Relaxed structures: F-43m GaAs(110) on Pm-3m SrTiO3(110)

3 cells of GaAs(110) on 3 of SrTiO3(110), with [1-1-2] along [1-11]; the film is strained by −2.3% and −2.3% in the plane and +1.5% along its normal. The learned potential PET-MAD placed the film on the substrate, for up to three pairs of terminations. DFT then relaxed up to 6 Å on each side of the interface, with the rest of the substrate held and the rest of the film rigid, and the same atoms of each slab alone.

The interface (36 As, 36 Ga, 63 O, 21 Sr and 21 Ti atoms), relaxed in r2SCAN+rVV10:
177
Lattice="3.902 5.5182 0 -7.804 5.5182 0 0 0 57.6" pbc="T T F"
O -5.85 4.438 7.248
O -1.948 4.438 7.248
O 1.954 4.438 7.248
O 0.002 2.602 8.154
O -3.9 8.12 8.154
O 0.002 8.12 8.154
Sr 0.002 0.075 8.33
Ti -1.95 3.034 8.277
Ti 1.952 3.034 8.277
Sr -3.901 5.593 8.33
Sr 0.001 5.593 8.33
Ti -1.95 8.552 8.277
O -5.852 6.721 9.567
O -1.95 6.721 9.567
O 1.952 6.721 9.567
O -1.952 3.964 9.827
O 1.951 3.964 9.827
O -1.952 9.482 9.827
Sr -3.901 2.793 11.101
Sr 0.001 2.793 11.101
O -3.902 5.501 11.062
O 0 5.502 11.062
Ti -5.851 5.583 11.054
Ti -1.949 5.583 11.054
Ti 1.953 5.583 11.054
Sr -3.901 8.312 11.101
O -3.902 11.02 11.062
O -1.951 1.38 12.447
O -5.853 4.139 12.447
O -1.951 4.139 12.447
O 1.951 4.139 12.447
O -5.853 6.898 12.447
O -1.951 6.898 12.447
Sr 0 0 13.827
O -3.902 2.759 13.827
Ti -1.951 2.759 13.827
O 0 2.759 13.827
Ti 1.951 2.759 13.827
Sr -3.902 5.518 13.827
Sr 0 5.518 13.827
O -3.902 8.277 13.827
Ti -1.951 8.277 13.827
O -1.951 1.38 15.206
O -5.853 4.139 15.206
O -1.951 4.139 15.206
O 1.951 4.139 15.206
O -5.853 6.898 15.206
O -1.951 6.898 15.206
O 0 0 16.586
Sr -3.902 2.759 16.586
Sr 0 2.759 16.586
Ti -5.853 5.518 16.586
O -3.902 5.518 16.586
Ti -1.951 5.518 16.586
O 0 5.518 16.586
Ti 1.951 5.518 16.586
Sr -3.902 8.277 16.586
O -1.951 1.38 17.965
O -5.853 4.139 17.965
O -1.951 4.139 17.965
O 1.951 4.139 17.965
O -5.853 6.898 17.965
O -1.951 6.898 17.965
Sr 0 0 19.345
O -3.902 2.759 19.345
Ti -1.951 2.759 19.345
O 0 2.759 19.345
Ti 1.951 2.759 19.345
Sr -3.902 5.518 19.345
Sr 0 5.518 19.345
O -3.902 8.277 19.345
Ti -1.951 8.277 19.345
O -1.949 4.18 20.705
O -1.929 1.451 20.84
O 1.953 4.168 20.755
O -5.848 6.921 20.835
O -1.981 6.939 20.802
O -1.958 9.647 20.806
Sr 0.021 2.751 22.014
Ti -1.92 5.509 22.028
Sr -3.912 8.283 22.044
Sr -3.889 2.759 22.059
Ti -5.855 5.498 22.123
O -0.003 5.577 22.073
Ti 1.924 5.554 22.093
O -3.887 5.476 22.177
O 3.883 5.5 22.19
O -1.804 3.985 23.392
O 1.792 4.044 23.483
O -1.92 6.758 23.65
O 1.915 6.72 23.746
O -5.854 6.77 23.693
O -1.998 9.683 23.659
Sr -3.811 5.478 24.713
Sr 3.857 5.465 24.749
O -3.884 2.822 24.778
Ti 1.931 2.798 24.754
Ti -1.896 2.858 24.794
Ti -1.901 8.175 24.8
O -3.969 8.286 24.822
O -0.014 2.498 25.022
Sr 0.023 5.525 25.006
O -1.855 4.345 26.026
O 1.87 4.086 26.249
O -2.037 7.527 26.496
As 0.981 7.23 27.633
As -4.526 5.479 27.692
Ga -2.489 4.103 27.764
Ga -3.314 7.566 27.82
As -5.056 9.394 27.816
Ga -0.935 0.696 28.344
As -0.938 4.624 29.682
Ga 1.17 3.425 29.754
Ga -0.185 6.916 29.777
Ga -5.382 5.085 29.879
As -2.184 8.296 29.86
As 0.584 1.1 30.061
As 2.409 3.781 31.845
Ga -2.076 4.192 31.822
As 1.06 7.416 31.835
As -4.075 5.55 31.873
Ga 3.047 6.091 31.937
Ga -3.437 7.872 31.882
As 0.457 0.986 33.892
Ga 1.136 3.295 33.892
As -0.843 4.664 33.892
Ga -5.368 5.135 33.892
Ga -0.165 6.974 33.892
As -2.144 8.343 33.892
As 2.408 3.745 35.919
Ga -2.116 4.215 35.919
As -4.095 5.584 35.919
Ga 3.087 6.054 35.919
As 1.108 7.423 35.919
Ga -3.417 7.894 35.919
As 0.457 0.986 37.945
Ga 1.136 3.295 37.945
As -0.843 4.664 37.945
Ga -5.368 5.135 37.945
Ga -0.165 6.974 37.945
As -2.144 8.343 37.945
As 2.408 3.745 39.971
Ga -2.116 4.215 39.972
As -4.095 5.584 39.971
Ga 3.087 6.054 39.972
As 1.108 7.423 39.971
Ga -3.417 7.894 39.972
As 0.457 0.986 41.998
Ga 1.136 3.295 41.998
As -0.843 4.664 41.998
Ga -5.368 5.135 41.998
Ga -0.165 6.974 41.998
As -2.144 8.343 41.998
As 2.408 3.745 44.024
Ga -2.116 4.215 44.025
As -4.095 5.584 44.024
Ga 3.087 6.054 44.025
As 1.108 7.423 44.024
Ga -3.417 7.894 44.025
Ga 1.123 3.286 46.028
Ga -5.38 5.126 46.028
Ga -0.178 6.965 46.028
As 0.435 0.973 46.069
As -0.866 4.652 46.069
As -2.166 8.331 46.069
As 2.414 3.737 48.047
As -4.089 5.577 48.047
As 1.113 7.416 48.047
Ga -2.096 4.213 48.17
Ga 3.107 6.052 48.17
Ga -3.397 7.891 48.17
Ga 0.748 3.148 49.677
Ga -5.756 4.987 49.677
Ga -0.553 6.827 49.677
As 0.268 0.908 50.368
As -1.033 4.587 50.368
As -2.334 8.266 50.368

The strained slab of F-43m GaAs(110) alone (36 As and 36 Ga atoms), relaxed in r2SCAN+rVV10:
72
Lattice="3.902 5.5182 0 -7.804 5.5182 0 0 0 35.84" pbc="T T F"
As 2.219 3.685 6.508
As -4.285 5.524 6.509
As 0.918 7.363 6.509
Ga -2.504 4.084 7.205
Ga 2.699 5.924 7.205
Ga -3.805 7.763 7.205
Ga 1.157 3.31 8.706
Ga -5.346 5.15 8.707
Ga -0.144 6.989 8.707
As 0.462 0.996 8.833
As -0.838 4.674 8.833
As -2.139 8.353 8.833
As 2.382 3.746 10.803
As -4.122 5.586 10.803
As 1.081 7.425 10.803
Ga -2.132 4.22 10.853
Ga 3.071 6.059 10.853
Ga -3.432 7.899 10.853
As 0.456 0.999 12.854
Ga 1.134 3.308 12.854
As -0.845 4.678 12.854
Ga -5.369 5.148 12.854
Ga -0.167 6.987 12.854
As -2.145 8.357 12.854
As 2.407 3.758 14.881
Ga -2.118 4.228 14.881
As -4.096 5.597 14.881
Ga 3.085 6.067 14.881
As 1.106 7.437 14.881
Ga -3.418 7.907 14.881
As 0.456 0.999 16.907
Ga 1.134 3.308 16.907
As -0.845 4.678 16.907
Ga -5.369 5.148 16.907
Ga -0.167 6.987 16.907
As -2.145 8.357 16.907
As 2.407 3.758 18.933
Ga -2.118 4.228 18.934
As -4.096 5.597 18.933
Ga 3.085 6.067 18.934
As 1.106 7.437 18.933
Ga -3.418 7.907 18.934
As 0.456 0.999 20.96
Ga 1.134 3.308 20.96
As -0.845 4.678 20.96
Ga -5.369 5.148 20.96
Ga -0.167 6.987 20.96
As -2.145 8.357 20.96
As 2.407 3.758 22.986
Ga -2.118 4.228 22.987
As -4.096 5.597 22.986
Ga 3.085 6.067 22.987
As 1.106 7.437 22.986
Ga -3.418 7.907 22.987
As 0.433 0.987 25.031
Ga 1.121 3.299 24.99
As -0.867 4.665 25.031
Ga -5.382 5.139 24.99
Ga -0.179 6.978 24.99
As -2.168 8.344 25.031
As 2.413 3.751 27.009
As -4.091 5.59 27.009
As 1.112 7.429 27.009
Ga -2.098 4.226 27.132
Ga 3.105 6.065 27.132
Ga -3.398 7.905 27.132
Ga 0.746 3.161 28.639
Ga -5.757 5.001 28.639
Ga -0.555 6.84 28.639
As 0.266 0.922 29.33
As -1.035 4.6 29.33
As -2.335 8.279 29.33
